Relaxed structures from a DFT study of interstitial O near the interface of amorphous HfO2 on amorphous SiO2

They can include metastable forms and reference structures, such as a clean host or a free molecule. Learned potentials proposed many of the starting structures, and made any amorphous part.

A periodic cell (Hf40O151Si35, charge -1, net moment 1 μB), relaxed in r2SCAN:
226
Lattice="11 0 0 0 11 0 0 0 24.3671" pbc="T T T"
O 5.285 10.17 0.047
O 6.973 3.676 0.059
Si 7.959 2.378 0.185
Hf 8.011 7.338 0.161
O 0.664 8.788 0.518
O 1.124 3.342 0.59
O 7.003 1.25 0.927
Hf 4.28 7.661 0.939
O 1.7 0.315 1.076
O 9.266 2.813 1.08
Hf 10.571 4.655 1.17
O 6.213 7.98 1.275
O 8.983 8.668 1.427
Hf 10.881 10.485 1.378
O 8.687 5.799 1.49
Hf 7.26 10.043 1.497
O 4.017 0.847 1.808
O 9.009 0.128 1.979
Hf 2.27 2.1 1.996
O 3.196 9.034 2.13
O 0.643 5.896 2.299
O 4.199 3.348 2.539
O 3.466 6.588 2.469
Hf 5.662 1.919 2.684
O 0.172 1.353 2.823
O 5.814 10.749 2.925
O 7.373 3.004 2.978
O 0.227 9.158 2.982
Hf 9.243 1.868 3.077
O 9.832 4.116 3.235
Hf 7.919 4.957 3.228
Hf 1.735 7.689 3.23
O 7.564 9.143 3.345
O 1.535 3.444 3.396
Hf 9.383 8.297 3.407
Hf 3.714 10.434 3.443
Hf 4.042 5.054 3.684
O 6.007 5.494 3.662
O 2.549 0.991 3.856
Hf 0.423 5.005 4.313
O 8.371 6.667 4.335
O 8.169 0.6 4.357
O 10.945 7.118 4.417
O 5.393 1.647 4.638
O 2.233 5.957 4.606
O 2.661 8.738 4.655
Hf 1.155 1.979 4.949
Hf 6.654 10.112 4.85
O 10.028 2.295 5.136
O 4.654 10.15 5.187
O 3.909 3.857 5.346
O 9.326 9.103 5.322
O 7.677 4.413 5.457
O 6.162 8.178 5.465
O 0.315 0.154 5.631
O 4.509 6.275 5.597
Hf 6.575 6.23 5.69
O 1.296 3.859 5.819
Hf 9.229 0.316 6.043
O 10.213 5.288 6.022
Hf 4.132 8.353 6.147
Hf 9.863 7.297 6.204
Hf 4.486 2.171 6.333
O 2.456 1.616 6.583
Hf 9.131 3.595 6.554
Hf 2.776 5.142 6.584
O 7.323 10.631 6.697
O 8.416 1.81 7.141
O 8.08 6.788 7.066
O 0.485 8.027 7.152
Hf 0.869 10.065 7.161
O 2.804 9.694 7.391
O 4.915 0.533 7.54
O 3.189 6.998 7.485
O 5.948 2.861 7.595
O 9.853 10.298 7.739
O 3.442 3.667 7.947
O 5.108 8.733 7.917
O 0.031 3.026 8.004
O 1.273 5.5 8.037
O 5.851 5.75 8.081
Hf 6.808 0.952 8.217
Hf 1.855 2.223 8.47
O 8.831 4.233 8.464
O 0.929 0.429 8.647
Hf 1.694 7.409 8.806
Hf 7.812 6.011 8.939
Hf 4.048 10.319 8.958
Hf 5.138 3.986 9.229
Hf 10.846 4.612 9.225
O 9.802 6.469 9.29
Hf 4.926 7.347 9.34
O 3.346 1.258 9.499
O 8.463 1.09 9.641
O 0.442 8.924 9.624
O 6.134 10.43 9.6
O 3.21 8.464 9.694
Hf 10.146 10.759 9.705
O 6.963 7.569 9.828
O 3.821 5.763 9.929
O 5.987 2.178 10.053
O 6.907 4.596 10.186
O 1.414 3.525 10.267
O 1.096 6.263 10.513
Hf 7.998 2.875 10.572
O 9.081 9.252 10.654
O 9.857 3.682 10.888
Hf 10.424 7.652 10.913
O 4.02 3.622 11.011
Hf 7.081 9.34 10.995
O 10.879 0.892 11.102
O 5.155 8.311 11.305
O 3.914 10.566 11.259
Hf 4.218 1.653 11.375
Hf 2.614 5.047 11.434
Hf 0.298 2.602 11.871
O 8.999 6.636 11.962
Si 4.199 9.286 12.201
O 7.353 10.864 12.196
O 2.393 1.878 12.331
O 7.867 2.409 12.442
O 0.366 7.933 12.595
O 5.437 1.553 12.908
O 1.037 4.344 12.966
O 3.502 5.897 12.992
O 7.28 8.22 13.024
O 2.941 8.68 13.014
Si 7 1.173 13.059
Si 8.415 7.074 13.376
O 5.213 9.74 13.42
Si 1.864 1.43 13.83
O 0.335 1.904 13.761
O 1.997 10.858 14.001
Si 0.077 7.631 14.142
O 7.726 5.89 14.229
Si 6.164 8.681 14.173
O 9.65 4.168 14.272
Si 0.251 4.574 14.411
Si 4.329 6.042 14.362
O 5.361 7.313 14.425
O 9.477 7.828 14.354
Si 2.332 9.349 14.374
O 7.405 0.929 14.609
O 5.087 4.62 14.602
O 0.44 6.155 14.643
O 2.803 2.186 14.887
O 1.006 8.655 14.966
Si 8.426 4.769 15.175
O 7.019 9.403 15.345
O 3.43 9.316 15.558
O 3.454 6.284 15.726
O 7.234 3.826 15.78
O 0.716 3.899 15.805
Si 7.635 10.876 15.791
Si 5.611 3.925 15.976
O 4.946 2.471 16.282
O 9.19 10.938 16.275
Si 3.392 2.022 16.38
O 9.187 5.438 16.435
O 3.081 0.533 16.892
O 0.293 1.47 16.859
Si 3.359 9.962 17.037
O 6.829 0.313 17.119
Si 0.89 2.98 17.117
O 5.06 4.844 17.215
Si 4.175 6.218 17.185
O 2.494 2.947 17.368
O 5.269 7.384 17.438
Si 9.994 0.697 17.471
O 4.759 9.87 17.748
O 2.343 9.098 17.945
Si 8.929 5.764 17.989
O 7.571 6.559 18.123
O 9.141 1.861 18.247
Si 6.157 10.394 18.248
O 3.056 6.495 18.322
O 0.153 3.517 18.468
O 7.013 9.048 18.542
O 10.145 6.648 18.551
Si 6.419 7.541 18.568
O 10.368 10.62 18.623
O 8.713 4.397 18.812
Si 2.589 7.903 19.025
Si 9.684 3.15 19.082
O 5.923 0.232 19.587
O 1.218 7.627 19.765
Si 10.672 7.288 19.933
O 5.907 7.135 20.052
O 3.664 8.411 20.134
Si 9.876 10.274 20.136
O 9.912 8.671 20.308
O 8.37 10.774 20.403
Si 6.988 0.524 20.746
O 9.654 2.911 20.696
O 7.184 2.114 20.797
O 10.477 6.207 21.124
Si 4.72 7.601 21.062
O 10.82 0.067 21.182
Si 8.324 2.888 21.636
O 3.913 6.334 21.655
O 7.743 4.346 21.997
O 6.419 0.013 22.156
O 5.398 8.527 22.22
O 3.829 0.238 22.308
Si 0.38 0.413 22.655
O 1.046 1.916 22.654
O 5.124 4.269 22.673
Si 10.666 6.61 22.693
O 1.047 7.517 22.667
O 2.499 4.256 22.759
Si 3.824 5.231 22.853
O 1.614 10.291 22.878
O 8.522 2.082 23.042
Si 6.624 4.639 23.149
Si 6.104 9.726 23.053
O 9.401 7.455 23.165
Si 1.933 2.954 23.547
O 6.728 6.166 23.567
Si 1.548 8.749 23.571
O 10.754 5.347 23.707
O 7.48 9.294 23.805
O 10.394 0.146 23.874
O 3.133 8.742 23.933
Hf 3.408 0.009 24.243
O 3.881 6.033 24.243
O 3.133 2.131 24.275

A periodic cell (Hf40O151Si35, net moment 2 μB), relaxed in r2SCAN:
226
Lattice="11 0 0 0 11 0 0 0 24.3671" pbc="T T T"
O 5.275 10.187 0.04
O 6.963 3.661 0.064
Hf 7.994 7.339 0.144
Si 7.955 2.368 0.176
O 0.658 8.774 0.523
O 1.122 3.344 0.642
O 7.01 1.237 0.932
Hf 4.264 7.649 0.943
O 1.686 0.319 1.094
O 9.261 2.805 1.079
Hf 10.529 4.651 1.144
O 6.192 7.987 1.277
O 8.972 8.66 1.425
Hf 10.877 10.466 1.369
O 8.669 5.787 1.48
Hf 7.252 10.04 1.488
O 4.003 0.839 1.821
O 9.016 0.117 1.996
Hf 2.27 2.087 2.018
O 3.179 9.021 2.143
O 0.611 5.866 2.317
O 4.165 3.338 2.548
O 3.435 6.577 2.485
Hf 5.651 1.917 2.678
O 0.178 1.374 2.868
O 5.813 10.755 2.931
O 7.364 2.993 2.982
O 0.22 9.154 2.99
Hf 9.225 1.858 3.082
O 9.812 4.098 3.237
Hf 7.894 4.952 3.213
Hf 1.733 7.702 3.252
O 7.551 9.138 3.34
Hf 9.367 8.295 3.403
Hf 3.725 10.418 3.44
O 1.554 3.431 3.535
Hf 4.021 5.046 3.687
O 5.984 5.482 3.667
O 2.53 0.945 3.861
Hf 0.372 5.029 4.282
O 8.365 6.654 4.317
O 8.16 0.594 4.37
O 10.939 7.128 4.423
O 5.368 1.67 4.63
O 2.209 5.931 4.646
O 2.677 8.724 4.67
Hf 6.659 10.106 4.851
Hf 1.112 1.863 4.952
O 10.02 2.269 5.151
O 4.66 10.163 5.198
O 9.289 9.086 5.333
O 3.869 3.867 5.364
O 7.665 4.412 5.448
O 6.163 8.178 5.476
O 4.502 6.289 5.605
O 0.293 0.085 5.651
Hf 6.577 6.226 5.695
O 1.289 3.827 5.832
O 10.225 5.273 6.005
Hf 9.208 0.295 6.067
Hf 9.873 7.305 6.21
Hf 4.15 8.38 6.165
Hf 4.478 2.171 6.335
Hf 9.112 3.588 6.545
O 2.445 1.603 6.581
Hf 2.842 5.209 6.614
O 7.306 10.638 6.705
O 8.091 6.775 7.054
O 0.496 8.031 7.149
O 8.424 1.807 7.163
Hf 0.849 10.065 7.236
O 2.788 9.695 7.432
O 3.253 7.016 7.536
O 4.907 0.545 7.551
O 5.947 2.868 7.589
O 0.105 3.124 7.822
O 9.825 10.285 7.767
O 3.448 3.679 7.947
O 5.122 8.761 7.932
O 1.294 5.538 7.99
O 5.866 5.753 8.066
Hf 6.798 0.964 8.231
Hf 1.886 2.231 8.483
O 8.865 4.24 8.452
O 0.864 0.501 8.666
Hf 1.712 7.434 8.816
Hf 7.822 6.02 8.938
Hf 4.068 10.32 8.984
Hf 5.147 3.991 9.237
Hf 10.863 4.647 9.193
O 9.823 6.487 9.257
Hf 4.936 7.351 9.341
O 3.346 1.26 9.502
O 0.457 8.948 9.603
O 6.146 10.448 9.613
O 8.464 1.112 9.652
O 3.223 8.469 9.72
Hf 10.111 10.788 9.737
O 6.977 7.58 9.813
O 3.844 5.761 9.934
O 5.989 2.191 10.056
O 1.401 3.514 10.216
O 6.919 4.605 10.177
O 1.099 6.25 10.476
Hf 8.003 2.889 10.591
O 9.087 9.254 10.665
O 9.874 3.688 10.845
Hf 10.427 7.663 10.901
O 4.012 3.621 11.009
Hf 7.085 9.343 11.016
O 10.855 0.885 11.15
O 5.168 8.314 11.299
O 3.929 10.572 11.261
Hf 4.223 1.655 11.394
Hf 2.625 5.053 11.447
Hf 0.302 2.611 11.87
O 8.996 6.638 11.921
Si 4.211 9.287 12.202
O 7.376 10.881 12.19
O 2.389 1.887 12.322
O 7.879 2.426 12.456
O 0.389 7.897 12.571
O 5.453 1.559 12.908
O 1.051 4.355 12.945
O 3.517 5.907 12.983
O 7.29 8.218 13.013
O 2.949 8.687 13.006
Si 7.017 1.179 13.07
Si 8.422 7.062 13.349
O 5.237 9.739 13.409
Si 1.866 1.438 13.83
O 0.342 1.932 13.761
O 1.988 10.864 13.978
Si 0.093 7.618 14.125
O 7.732 5.875 14.192
Si 6.181 8.679 14.174
O 9.666 4.175 14.256
O 9.491 7.809 14.318
Si 0.267 4.571 14.408
Si 4.341 6.044 14.364
O 5.375 7.314 14.422
Si 2.332 9.359 14.364
O 7.418 0.926 14.614
O 5.092 4.618 14.592
O 0.467 6.151 14.639
O 2.818 2.184 14.878
O 1.002 8.662 14.94
Si 8.434 4.77 15.159
O 7.042 9.4 15.339
O 3.429 9.326 15.543
O 3.462 6.288 15.72
O 7.243 3.826 15.763
O 0.729 3.897 15.799
Si 7.657 10.871 15.797
Si 5.62 3.922 15.968
O 4.96 2.466 16.271
O 9.214 10.936 16.269
Si 3.405 2.021 16.377
O 9.186 5.453 16.416
O 3.083 0.534 16.887
O 0.309 1.471 16.857
Si 3.366 9.963 17.029
O 6.856 0.302 17.126
Si 0.904 2.982 17.117
O 5.065 4.841 17.204
Si 4.174 6.211 17.185
O 2.51 2.952 17.36
Si 10.011 0.699 17.47
O 5.26 7.38 17.452
O 4.775 9.871 17.719
O 2.356 9.092 17.935
Si 8.929 5.769 17.974
O 7.565 6.553 18.117
O 9.155 1.862 18.243
Si 6.164 10.386 18.247
O 3.046 6.481 18.315
O 0.166 3.521 18.466
O 10.14 6.661 18.537
Si 6.415 7.531 18.578
O 7.008 9.038 18.559
O 10.38 10.623 18.626
O 8.724 4.399 18.793
Si 2.589 7.895 19.015
Si 9.694 3.155 19.074
O 5.918 0.23 19.581
O 1.217 7.633 19.758
Si 10.669 7.295 19.92
O 5.909 7.118 20.065
O 3.666 8.398 20.128
Si 9.877 10.279 20.134
O 9.913 8.675 20.313
O 8.371 10.781 20.399
Si 6.984 0.525 20.737
O 9.651 2.921 20.69
O 7.178 2.115 20.796
O 10.474 6.209 21.111
Si 4.715 7.59 21.063
O 10.816 0.072 21.189
Si 8.321 2.889 21.628
O 3.905 6.33 21.671
O 7.734 4.343 22.005
O 6.413 0.012 22.148
O 5.383 8.524 22.226
O 3.811 0.257 22.307
Si 0.366 0.413 22.662
O 1.026 1.919 22.696
O 5.109 4.257 22.686
Si 10.663 6.602 22.677
O 1.042 7.512 22.668
O 2.483 4.255 22.787
Si 3.813 5.225 22.863
O 1.605 10.293 22.895
O 8.523 2.081 23.036
Si 6.091 9.729 23.045
Si 6.61 4.626 23.153
O 9.396 7.438 23.168
Si 1.919 2.957 23.579
O 6.711 6.153 23.581
Si 1.541 8.742 23.572
O 10.753 5.334 23.692
O 7.466 9.291 23.805
O 10.378 0.13 23.88
O 3.125 8.741 23.944
Hf 3.394 0.008 24.234
O 3.119 2.131 24.305
O 3.871 6.021 24.259

A periodic cell (Hf40O151Si35, charge -2), relaxed in r2SCAN:
226
Lattice="11 0 0 0 11 0 0 0 24.3671" pbc="T T T"
Si 8.125 2.402 0.117
Hf 7.773 7.333 0.244
O 0.624 8.999 0.498
O 1.134 3.456 0.573
O 7.232 1.181 0.716
O 9.348 2.88 1.1
Hf 4.156 7.72 1.107
Hf 10.556 4.787 1.194
O 4.795 9.846 1.194
O 6.055 7.416 1.397
O 2.066 0.193 1.455
O 8.643 5.844 1.504
O 8.727 8.706 1.475
Hf 0.047 10.626 1.537
O 4.246 1.245 1.643
Hf 7.264 10.255 1.56
Hf 2.375 2.278 1.973
O 9.122 0.155 2.086
O 0.583 5.964 2.394
O 3.286 6.547 2.547
O 2.917 8.892 2.544
O 4.119 3.508 2.602
O 0.268 1.442 2.81
Hf 5.63 2.16 2.942
O 7.404 3.049 2.919
O 5.941 0.136 2.997
O 0.099 9.135 3.005
Hf 3.792 10.598 2.974
Hf 9.286 1.946 3.109
Hf 7.857 5.035 3.228
O 9.769 4.201 3.254
O 1.538 3.554 3.4
Hf 9.237 8.357 3.421
O 7.429 9.29 3.432
Hf 1.586 7.696 3.473
O 5.932 5.439 3.737
O 2.774 1.212 3.799
Hf 3.934 5.152 3.786
O 8.197 6.748 4.338
O 8.182 0.704 4.389
Hf 0.346 4.987 4.394
O 10.733 7.072 4.458
O 2.116 5.984 4.765
O 4.44 10.025 4.824
O 5.5 1.73 4.872
Hf 1.247 2.007 4.906
Hf 6.489 10.279 4.884
O 10.069 2.397 5.104
O 2.09 8.684 5.205
O 9.36 9.129 5.328
O 3.887 3.897 5.433
O 0.314 0.216 5.466
O 7.639 4.451 5.462
O 6.1 8.288 5.524
O 4.435 6.383 5.587
Hf 6.507 6.335 5.67
O 1.269 3.845 5.867
Hf 9.262 0.304 6.016
O 10.169 5.295 6.133
Hf 4.031 8.422 6.159
Hf 9.787 7.317 6.267
Hf 4.447 2.233 6.479
Hf 9.062 3.593 6.535
O 2.454 1.609 6.585
Hf 2.725 5.132 6.676
Hf 0.997 9.855 6.74
O 7.336 10.624 6.694
O 8.443 1.78 7.133
O 8.002 6.794 7.092
O 0.416 7.932 7.257
O 2.847 9.717 7.415
O 4.925 0.488 7.508
O 3.175 6.989 7.561
O 9.945 10.174 7.604
O 5.971 2.843 7.709
O 5.078 8.714 7.916
O 0.007 2.963 8.044
O 3.426 3.616 8.004
O 1.261 5.471 8.12
O 5.789 5.714 8.125
Hf 6.833 0.916 8.21
O 0.994 0.241 8.376
Hf 1.77 2.062 8.493
O 8.789 4.178 8.476
Hf 7.768 5.954 8.945
Hf 1.675 7.393 8.878
Hf 4.04 10.312 8.988
Hf 10.812 4.557 9.228
Hf 5.109 3.969 9.296
O 9.748 6.413 9.333
Hf 4.893 7.326 9.329
O 3.342 1.222 9.53
Hf 10.276 10.63 9.523
O 8.461 1.032 9.618
O 6.13 10.402 9.589
O 3.197 8.476 9.729
O 0.45 8.883 9.721
O 6.936 7.518 9.838
O 3.786 5.746 9.957
O 5.968 2.13 10.13
O 6.896 4.55 10.221
O 1.412 3.519 10.27
Hf 7.993 2.805 10.549
O 1.066 6.272 10.588
O 9.069 9.219 10.568
O 0.088 0.945 10.745
O 9.844 3.627 10.894
Hf 10.38 7.624 10.942
Hf 7.092 9.31 10.956
O 4.014 3.591 11.06
O 5.159 8.286 11.313
O 3.931 10.546 11.299
Hf 4.261 1.622 11.409
Hf 2.579 5.004 11.43
Hf 0.306 2.534 11.804
O 9.034 6.583 12.058
Si 4.205 9.249 12.215
O 7.338 10.79 12.214
O 2.406 1.83 12.325
O 7.919 2.321 12.428
O 0.269 8.131 12.611
O 1.03 4.277 12.918
O 5.473 1.52 12.963
O 3.498 5.853 12.972
O 7.275 8.174 13.029
O 2.947 8.62 13.022
Si 7.035 1.114 13.072
Si 8.414 7.06 13.439
O 5.198 9.7 13.455
O 0.302 1.782 13.672
Si 1.846 1.365 13.796
O 2.006 10.799 13.996
Si 0.035 7.692 14.13
Si 6.162 8.636 14.175
O 9.655 4.12 14.254
Si 0.242 4.586 14.33
O 7.735 5.874 14.297
Si 4.335 5.988 14.326
O 5.358 7.264 14.421
O 9.445 7.851 14.428
Si 2.343 9.296 14.379
O 0.401 6.174 14.473
O 7.499 0.86 14.612
O 5.112 4.572 14.566
O 2.762 2.131 14.871
O 1.022 8.614 15.007
Si 8.45 4.719 15.183
O 7.035 9.344 15.35
O 3.44 9.278 15.567
O 0.797 3.988 15.722
O 3.426 6.201 15.67
O 7.249 3.778 15.781
Si 7.681 10.804 15.8
Si 5.619 3.871 15.941
O 4.936 2.419 16.239
O 9.234 10.833 16.331
Si 3.377 1.977 16.352
O 9.27 5.36 16.426
O 0.307 1.558 16.645
O 3.046 0.497 16.896
Si 0.913 3.038 17.012
Si 3.331 9.921 17.043
O 6.824 0.252 17.093
Si 4.144 6.147 17.125
O 5.06 4.796 17.175
O 2.506 2.946 17.324
Si 10.106 0.736 17.375
O 5.195 7.357 17.359
O 4.717 9.86 17.786
Si 8.908 5.75 17.947
O 7.517 6.503 17.909
O 2.312 9.02 17.919
O 9.184 1.909 18.048
Si 6.154 10.327 18.22
O 3.019 6.393 18.255
O 0.153 3.557 18.361
Si 6.383 7.462 18.454
O 6.987 8.96 18.473
O 10.051 6.665 18.593
O 10.79 10.847 18.566
O 8.677 4.392 18.775
Si 9.683 3.156 18.959
Si 2.566 7.798 18.971
O 5.992 0.133 19.594
O 1.225 7.462 19.739
O 8.605 10.967 19.764
O 5.899 6.996 19.925
Si 10.65 7.327 19.938
O 3.669 8.311 20.042
Si 10.095 10.41 19.981
O 10.056 8.816 20.141
Si 7.264 0.337 20.556
O 9.64 2.854 20.553
O 7.225 1.882 20.946
Si 4.735 7.491 20.954
O 10.331 6.404 21.221
O 10.752 0.1 21.291
Si 8.369 2.829 21.572
O 3.934 6.247 21.576
O 7.641 4.24 21.814
O 7.277 10.306 21.772
O 5.396 8.443 22.07
O 0.943 2.124 22.512
O 0.917 7.815 22.63
Si 0.414 0.583 22.693
Si 6.124 9.732 22.728
O 2.484 4.334 22.761
O 5.082 4.26 22.79
Si 10.535 6.89 22.779
Si 3.818 5.287 22.888
O 1.724 10.534 22.902
O 8.79 2.188 22.998
O 5.042 10.9 22.953
Si 6.642 4.597 23.059
O 9.252 7.684 23.275
O 6.819 6.14 23.351
Si 1.858 3.044 23.497
Si 1.536 8.967 23.574
O 10.738 5.624 23.79
O 3.105 8.886 23.983
O 10.616 0.411 24.06
O 2.973 2.047 24.12
O 6.938 9.292 24.065
O 3.802 6.189 24.204
Hf 3.627 0.023 24.297
O 7.099 3.667 24.323

A periodic cell (Hf40O151Si35, charge -2), relaxed in r2SCAN:
226
Lattice="11 0 0 0 11 0 0 0 24.3671" pbc="T T T"
O 6.99 3.714 0.018
O 3.033 2.31 0.08
Si 7.936 2.394 0.187
Hf 7.997 7.371 0.168
O 0.694 8.777 0.529
O 6.958 1.281 0.918
Hf 4.225 7.544 0.892
O 0.91 3.328 0.992
O 1.717 0.289 1.083
O 9.202 2.838 1.109
Hf 10.588 4.657 1.164
O 6.131 8.009 1.185
O 8.977 8.712 1.412
Hf 10.889 10.479 1.367
Hf 7.265 10.094 1.486
O 8.573 5.895 1.553
O 4.003 0.843 1.781
O 8.998 0.167 1.928
Hf 2.155 2.167 1.986
O 3.178 8.93 2.149
O 0.602 5.94 2.371
O 3.408 6.483 2.423
O 4.197 3.348 2.589
Hf 5.63 1.921 2.691
O 0.151 1.315 2.879
O 5.799 10.752 2.899
O 7.332 3.012 2.993
O 0.189 9.133 2.977
Hf 9.241 1.888 3.068
Hf 7.89 4.959 3.232
Hf 1.702 7.658 3.218
O 9.804 4.126 3.267
O 7.541 9.138 3.316
Hf 9.355 8.264 3.391
Hf 3.67 10.422 3.374
O 1.573 3.439 3.546
Hf 4.009 5.033 3.708
O 5.976 5.503 3.681
O 2.537 0.961 3.888
O 8.16 0.594 4.33
Hf 0.397 4.995 4.354
O 8.332 6.663 4.375
O 10.906 7.115 4.463
O 2.21 5.941 4.641
O 5.408 1.619 4.66
O 2.601 8.701 4.681
Hf 6.617 10.113 4.82
Hf 1.155 1.967 4.974
O 4.612 10.13 5.128
O 10.01 2.296 5.16
O 9.287 9.099 5.305
O 3.905 3.852 5.397
O 7.631 4.405 5.496
O 6.134 8.187 5.458
O 0.284 0.136 5.632
O 4.483 6.284 5.608
Hf 6.546 6.237 5.684
O 1.266 3.855 5.913
Hf 9.205 0.305 6.02
O 10.177 5.284 6.069
Hf 4.092 8.353 6.125
Hf 9.821 7.302 6.21
Hf 4.474 2.145 6.325
O 2.446 1.594 6.606
Hf 9.093 3.585 6.557
Hf 2.751 5.129 6.606
O 7.29 10.626 6.673
O 8.39 1.791 7.139
O 8.038 6.788 7.085
O 0.449 8.015 7.173
Hf 0.843 10.049 7.151
O 2.777 9.681 7.396
O 4.892 0.508 7.536
O 3.171 6.993 7.507
O 5.922 2.837 7.608
O 9.824 10.281 7.732
O 5.079 8.725 7.914
O 3.412 3.658 7.988
O 10.996 2.999 8.058
O 1.252 5.497 8.079
O 5.811 5.729 8.101
Hf 6.789 0.929 8.202
Hf 1.835 2.216 8.469
O 8.793 4.201 8.494
O 0.906 0.411 8.642
Hf 1.672 7.407 8.813
Hf 7.781 5.992 8.939
Hf 4.019 10.306 8.952
Hf 5.109 3.972 9.234
Hf 10.82 4.602 9.24
O 9.764 6.452 9.318
Hf 4.896 7.336 9.326
O 3.32 1.245 9.508
O 8.439 1.073 9.631
O 0.418 8.92 9.639
O 6.113 10.414 9.594
O 3.188 8.461 9.709
Hf 10.127 10.747 9.692
O 6.934 7.549 9.832
O 3.793 5.759 9.946
O 5.963 2.163 10.063
O 6.876 4.586 10.201
O 1.397 3.527 10.288
Hf 7.988 2.875 10.535
O 1.074 6.274 10.544
O 9.056 9.236 10.643
O 9.84 3.678 10.908
Hf 10.407 7.648 10.921
O 4.001 3.613 11.027
Hf 7.058 9.324 10.977
O 10.853 0.884 11.098
O 5.137 8.297 11.311
O 3.898 10.558 11.266
Hf 4.213 1.644 11.369
Hf 2.593 5.041 11.435
Hf 0.281 2.588 11.867
O 9.012 6.619 12.003
Si 4.184 9.277 12.2
O 7.332 10.848 12.18
O 2.379 1.857 12.33
O 7.859 2.402 12.409
O 0.332 7.994 12.609
O 5.429 1.545 12.911
Si 6.996 1.17 13.028
O 1.025 4.333 12.965
O 3.478 5.889 13.007
O 7.272 8.208 13.02
O 2.929 8.674 13.024
Si 8.412 7.077 13.4
O 5.198 9.735 13.42
Si 1.852 1.42 13.826
O 0.323 1.895 13.764
O 1.978 10.85 14.023
Si 0.058 7.651 14.147
Si 6.156 8.676 14.16
O 9.64 4.157 14.272
O 7.723 5.898 14.264
Si 0.238 4.577 14.397
Si 4.319 6.041 14.363
O 5.353 7.31 14.417
O 9.46 7.845 14.383
Si 2.325 9.342 14.384
O 7.439 0.928 14.569
O 5.085 4.622 14.606
O 0.413 6.161 14.617
O 2.797 2.177 14.881
O 1.007 8.642 14.991
Si 8.425 4.758 15.184
O 7.021 9.402 15.324
O 3.43 9.316 15.564
O 3.465 6.288 15.74
O 7.232 3.813 15.78
O 0.722 3.917 15.793
Si 7.644 10.876 15.751
Si 5.612 3.925 15.976
O 4.942 2.474 16.278
O 9.192 10.926 16.26
Si 3.39 2.023 16.371
O 9.196 5.4 16.449
O 0.296 1.477 16.82
O 3.092 0.537 16.898
O 6.809 0.337 17.049
Si 3.365 9.966 17.039
Si 0.89 2.986 17.094
O 5.076 4.847 17.221
Si 4.211 6.234 17.187
Si 10.006 0.696 17.442
O 2.493 2.951 17.356
O 5.333 7.382 17.402
O 4.767 9.864 17.75
Si 8.967 5.742 18.004
O 2.347 9.114 17.953
O 7.646 6.598 18.145
O 9.148 1.858 18.216
Si 6.17 10.426 18.201
O 3.107 6.529 18.331
O 0.158 3.51 18.449
O 10.22 6.586 18.54
Si 6.472 7.577 18.539
O 7.046 9.091 18.489
O 10.412 10.629 18.588
O 8.724 4.383 18.835
Si 2.606 7.925 19.037
Si 9.699 3.129 19.078
O 5.962 0.311 19.51
O 1.237 7.637 19.772
Si 10.691 7.274 19.924
O 5.948 7.194 20.019
O 3.683 8.449 20.134
Si 9.898 10.257 20.092
O 9.883 8.649 20.217
O 8.406 10.808 20.333
Si 7.026 0.56 20.685
O 9.717 2.849 20.682
O 7.237 2.146 20.791
Si 4.752 7.62 21.035
O 10.474 6.227 21.131
O 10.858 10.975 21.164
Si 8.403 2.869 21.65
O 3.968 6.319 21.566
O 7.918 4.364 22.002
O 6.422 10.988 22.042
O 5.405 8.552 22.196
O 3.583 1.195 22.442
O 2.783 4.004 22.403
O 5.297 4.281 22.497
Si 0.433 0.373 22.624
O 1.104 1.863 22.566
O 1.041 7.551 22.649
Si 3.934 5.144 22.702
Si 10.667 6.634 22.706
Si 2.617 2.45 22.869
O 1.677 10.269 22.878
Si 6.125 9.76 23.014
O 8.523 2.053 23.055
Si 6.739 4.673 23.088
O 9.397 7.483 23.173
O 6.777 6.203 23.489
Si 1.585 8.745 23.584
O 10.784 5.377 23.701
O 10.441 0.124 23.844
O 7.475 9.349 23.808
O 3.171 8.688 23.919
O 3.89 5.908 24.121
Hf 3.407 0.18 24.196
O 5.238 10.31 24.261
